Relaxed structures: I4/mmm Gd2BiO2(103) on Fm-3m ZrN(100)

3 cells of Gd2BiO2(103) on 10 of ZrN(100), with [3-1-1] along [010]; the film is strained by +1.4% and −0.4% in the plane and −0.4% along its normal. The learned potential PET-MAD placed the film on the substrate, for up to three pairs of terminations. DFT then relaxed up to 6 Å on each side of the interface, with the rest of the substrate held and the rest of the film rigid, and the same atoms of each slab alone.

The interface (12 Bi, 24 Gd, 60 N, 24 O and 60 Zr atoms), relaxed in r2SCAN+rVV10:
180
Lattice="-6.4773 6.4773 0 -9.716 -6.4773 0 0 0 38.4" pbc="T T F"
N -12.95 -3.237 7.304
N -9.712 -3.237 7.304
N -6.473 -3.237 7.304
N -16.189 0.001 7.304
N -12.95 0.001 7.304
N -9.712 0.001 7.304
N -6.473 0.001 7.304
N -3.234 0.001 7.304
N -9.712 3.24 7.304
N -6.473 3.24 7.304
Zr -11.334 -4.857 7.508
Zr -8.095 -4.857 7.508
Zr -14.572 -1.619 7.508
Zr -11.334 -1.619 7.508
Zr -8.095 -1.619 7.508
Zr -4.856 -1.619 7.508
Zr -11.334 1.62 7.508
Zr -8.095 1.62 7.508
Zr -4.856 1.62 7.508
Zr -8.095 4.858 7.508
N -8.095 -4.859 9.66
Zr -9.716 -3.24 9.692
Zr -6.478 -3.24 9.692
N -11.333 -1.62 9.66
N -8.095 -1.62 9.66
N -4.856 -1.62 9.66
Zr -12.955 -0.001 9.692
Zr -9.716 -0.001 9.692
Zr -6.478 -0.001 9.692
Zr -3.239 -0.001 9.692
Zr 0 -0.001 9.692
N -11.333 1.619 9.66
N -8.095 1.619 9.66
N -4.856 1.619 9.66
N -1.617 1.619 9.66
Zr -9.716 3.238 9.692
Zr -6.478 3.238 9.692
Zr -3.239 3.238 9.692
N -8.095 4.857 9.66
N -4.856 4.857 9.66
Zr -8.097 -4.858 11.969
N -9.716 -3.239 11.969
N -6.477 -3.239 11.969
Zr -11.335 -1.619 11.969
Zr -8.097 -1.619 11.969
Zr -4.858 -1.619 11.969
N -12.955 0 11.969
N -9.716 0 11.969
N -6.477 0 11.969
N -3.239 0 11.969
N 0 0 11.969
Zr -11.335 1.619 11.969
Zr -8.097 1.619 11.969
Zr -4.858 1.619 11.969
Zr -1.619 1.619 11.969
N -9.716 3.239 11.969
N -6.477 3.239 11.969
N -3.239 3.239 11.969
Zr -8.097 4.858 11.969
Zr -4.858 4.858 11.969
N -8.097 -4.858 14.259
Zr -9.716 -3.239 14.259
Zr -6.477 -3.239 14.259
N -11.335 -1.619 14.259
N -8.097 -1.619 14.259
N -4.858 -1.619 14.259
Zr -12.955 0 14.259
Zr -9.716 0 14.259
Zr -6.477 0 14.259
Zr -3.239 0 14.259
Zr 0 0 14.259
N -11.335 1.619 14.259
N -8.097 1.619 14.259
N -4.858 1.619 14.259
N -1.619 1.619 14.259
Zr -9.716 3.239 14.259
Zr -6.477 3.239 14.259
Zr -3.239 3.239 14.259
N -8.097 4.858 14.259
N -4.858 4.858 14.259
Zr -8.069 -4.877 16.543
Zr -11.358 -1.618 16.523
Zr -8.089 -1.617 16.549
Zr -4.844 -1.638 16.533
Zr -11.337 1.632 16.519
Zr -8.097 1.632 16.493
Zr -1.641 1.608 16.535
Zr -8.059 4.885 16.546
Zr -4.873 4.869 16.519
N -9.708 -6.456 16.639
N -9.726 -3.244 16.57
N -6.47 -3.239 16.602
N -12.951 0.004 16.614
N -9.716 -0.002 16.601
N -6.476 0.001 16.571
N -3.238 -0.014 16.617
Zr -4.844 1.621 16.561
N -9.699 3.245 16.585
N -6.472 3.242 16.64
N -3.24 3.241 16.586
Zr -9.715 -3.211 18.701
N -14.598 -1.585 18.661
Zr -6.513 0.047 18.724
N -8.098 1.596 18.682
N -11.319 1.658 18.741
N -11.335 -1.664 18.753
N -4.861 -1.66 18.811
Zr -9.757 0.006 18.827
N -1.656 1.655 18.808
Zr -9.622 3.191 18.757
Zr -3.282 3.243 18.81
N -8.034 -4.846 18.932
Zr -6.443 -3.246 18.901
Zr -12.905 -0.06 18.869
Zr -3.229 -0.069 18.9
Zr -6.468 3.277 18.928
N -8.048 4.887 18.86
Zr -9.678 -6.417 18.951
N -8.098 -1.588 18.961
N -4.862 1.561 18.993
O -9.865 -5.598 21.02
O -6.556 -3.139 21.013
O -3.407 -0.627 20.985
Bi -14.033 -1.93 21.651
Gd -7.933 -1.331 21.69
Bi -11.12 0.09 21.741
Gd -7.815 -4.944 21.752
Gd -4.601 -2.453 21.846
Gd -4.676 1.138 21.75
Bi -7.991 2.439 21.753
Gd -11.115 -3.541 21.895
Gd -1.413 -0.607 22.054
O -5.854 -0.714 22.331
O -8.998 -3.145 22.394
O -2.558 1.25 22.596
O -8.18 -0.827 23.865
O -4.957 1.403 23.934
O -11.334 -3.037 24.006
Bi -6.075 -3.999 24.635
Gd -6.119 -0.383 24.639
Gd -9.375 0.98 24.64
Bi -9.251 -6.165 24.687
Gd -9.259 -2.613 24.708
Gd -12.546 -1.202 24.657
Gd -6.118 3.194 24.664
Bi -2.991 -1.831 24.78
Gd -2.866 1.708 24.787
O -10.461 -0.822 25.408
O -7.286 1.387 25.374
O -4.019 3.524 25.409
O -12.842 -0.759 26.879
O -9.604 1.4 26.879
O -6.365 3.559 26.879
Gd -13.999 0.995 27.541
Gd -10.761 3.154 27.541
Gd -7.522 5.314 27.541
Bi -10.731 -4.064 27.569
Bi -7.492 -1.905 27.569
Gd -10.759 -0.376 27.599
Bi -4.254 0.255 27.569
Gd -7.52 1.783 27.599
Gd -4.282 3.943 27.599
O -15.172 -0.757 28.277
O -11.933 1.402 28.277
O -8.694 3.562 28.277
O -14.196 1.296 29.778
O -10.957 3.455 29.778
O -7.719 5.614 29.778
Bi -12.027 -1.982 30.442
Gd -15.368 -0.453 30.409
Bi -8.789 0.177 30.442
Gd -12.13 1.706 30.409
Bi -5.55 2.336 30.442
Gd -8.891 3.865 30.409
Gd -8.86 -3.468 30.539
Gd -5.621 -1.309 30.539
Gd -2.383 0.85 30.539
O -10.034 -5.215 31.228
O -6.795 -3.056 31.228
O -3.556 -0.897 31.228

The strained slab of I4/mmm Gd2BiO2(103) alone (12 Bi, 24 Gd and 24 O atoms), relaxed in r2SCAN+rVV10:
60
Lattice="-6.4773 6.4773 0 -9.716 -6.4773 0 0 0 24" pbc="T T F"
O -9.995 -5.081 6.814
O -6.761 -2.922 6.816
O -3.518 -0.778 6.819
Gd -7.915 -4.693 7.512
Gd -4.675 -2.546 7.514
Gd -1.434 -0.382 7.509
Bi -7.885 2.484 7.548
Gd -11.17 -3.33 7.621
Gd -7.925 -1.162 7.627
Bi -11.209 0.294 7.569
Gd -4.684 0.982 7.634
Bi -4.805 4.532 7.553
O -9.075 -2.953 8.294
O -5.833 -0.81 8.307
O -2.59 1.358 8.301
O -11.386 -2.982 9.782
O -8.145 -0.826 9.789
O -4.898 1.319 9.8
Gd -9.311 -2.594 10.535
Gd -12.57 -1.182 10.471
Gd -6.066 -0.442 10.543
Gd -9.327 0.977 10.472
Gd -2.825 1.723 10.538
Gd -6.087 3.125 10.477
Bi -9.373 -6.151 10.562
Bi -6.138 -3.992 10.567
Bi -2.887 -1.831 10.563
O -10.474 -0.816 11.239
O -7.232 1.333 11.246
O -3.989 3.499 11.243
O -12.79 -0.811 12.72
O -9.551 1.348 12.72
O -6.312 3.507 12.72
Bi -10.678 -4.116 13.409
Bi -7.44 -1.957 13.409
Gd -10.707 -0.428 13.44
Bi -4.201 0.202 13.409
Gd -13.947 0.943 13.381
Gd -7.468 1.731 13.44
Gd -10.708 3.102 13.381
Gd -4.229 3.89 13.44
Gd -7.47 5.261 13.381
O -15.119 -0.809 14.117
O -11.881 1.35 14.117
O -8.642 3.509 14.117
O -14.143 1.244 15.618
O -10.905 3.403 15.618
O -7.666 5.562 15.618
Gd -15.316 -0.506 16.249
Gd -12.077 1.653 16.249
Gd -8.839 3.812 16.249
Bi -11.975 -2.035 16.283
Bi -8.736 0.125 16.283
Bi -5.497 2.284 16.283
Gd -8.808 -3.521 16.379
Gd -5.569 -1.362 16.379
Gd -2.33 0.797 16.379
O -9.981 -5.267 17.069
O -6.743 -3.108 17.069
O -3.504 -0.949 17.069
